Relaxed surfaces of BTa3Sn (Cmcm)

Miller indices refer to the conventional cell with roughly a = 3.4 Å, b = 29.1 Å, c = 3.2 Å. A slab's termination, or an adsorbate's site, needn't be the most stable one. Unless it was free, the lattice is the bulk crystal's, which may come from another functional.

A (010) slab with H added as an adsorbate (B8HSn8Ta24), relaxed in r2SCAN with the first 20 atoms held:
41
Lattice="0 6.8347 0 -6.5426 -3.4173 0 0 0 27.2587" pbc="T T F"
Sn -5.725 0 6.167
Sn -2.453 0 6.167
Sn -5.725 3.417 6.167
Sn -2.453 3.417 6.167
Ta -4.089 -1.709 7.872
Ta -4.089 1.709 7.872
Ta -0.818 1.709 7.872
Ta -0.818 5.126 7.872
Ta -5.725 0 9.375
Ta -2.453 0 9.375
Ta -5.725 3.417 9.375
Ta -2.453 3.417 9.375
Ta -4.089 -1.709 11.125
Ta -4.089 1.709 11.125
Ta -0.818 1.709 11.125
Ta -0.818 5.126 11.125
B -5.725 0 11.849
B -2.453 0 11.849
B -5.725 3.417 11.849
B -2.453 3.417 11.849
B -4.089 0 12.907
B -0.817 0 12.906
B -4.09 3.417 12.908
B -0.819 3.417 12.906
Ta -5.725 -1.707 13.629
Ta -5.725 1.707 13.629
Ta -2.454 1.707 13.629
Ta -2.454 5.127 13.629
Ta -4.089 0 15.383
Ta -0.811 0 15.372
Ta -4.089 3.417 15.38
Ta -0.827 3.417 15.372
Ta -5.717 -1.705 16.885
Ta -5.717 1.705 16.885
Ta -2.462 1.705 16.889
Ta -2.462 5.13 16.889
Sn -0.792 0 18.523
Sn -0.842 3.418 18.522
Sn -4.092 0 18.612
Sn -4.092 3.417 18.629
H -4.091 3.417 20.341

A (010) slab with H added as an adsorbate (B8HSn8Ta24), relaxed in r2SCAN with the first 20 atoms held:
41
Lattice="0 6.8347 0 -6.5426 -3.4173 0 0 0 27.2587" pbc="T T F"
Sn -5.725 0 6.167
Sn -2.453 0 6.167
Sn -5.725 3.417 6.167
Sn -2.453 3.417 6.167
Ta -4.089 -1.709 7.872
Ta -4.089 1.709 7.872
Ta -0.818 1.709 7.872
Ta -0.818 5.126 7.872
Ta -5.725 0 9.375
Ta -2.453 0 9.375
Ta -5.725 3.417 9.375
Ta -2.453 3.417 9.375
Ta -4.089 -1.709 11.125
Ta -4.089 1.709 11.125
Ta -0.818 1.709 11.125
Ta -0.818 5.126 11.125
B -5.725 0 11.849
B -2.453 0 11.849
B -5.725 3.417 11.849
B -2.453 3.417 11.849
B -4.089 0 12.912
B -0.818 0 12.902
B -4.089 3.418 12.912
B -0.818 3.417 12.902
Ta -5.724 -1.709 13.635
Ta -5.72 1.709 13.635
Ta -2.454 1.709 13.635
Ta -2.458 5.126 13.635
Ta -4.089 0 15.384
Ta -0.818 -0.008 15.374
Ta -4.089 3.418 15.384
Ta -0.818 3.426 15.375
Ta -5.809 -1.709 16.943
Ta -5.775 1.709 16.906
Ta -2.369 1.709 16.943
Ta -2.404 5.126 16.906
H -0.818 1.706 18.133
Sn -4.089 0 18.481
Sn -4.089 3.418 18.481
Sn -0.818 -0.191 19.126
Sn -0.818 3.609 19.122
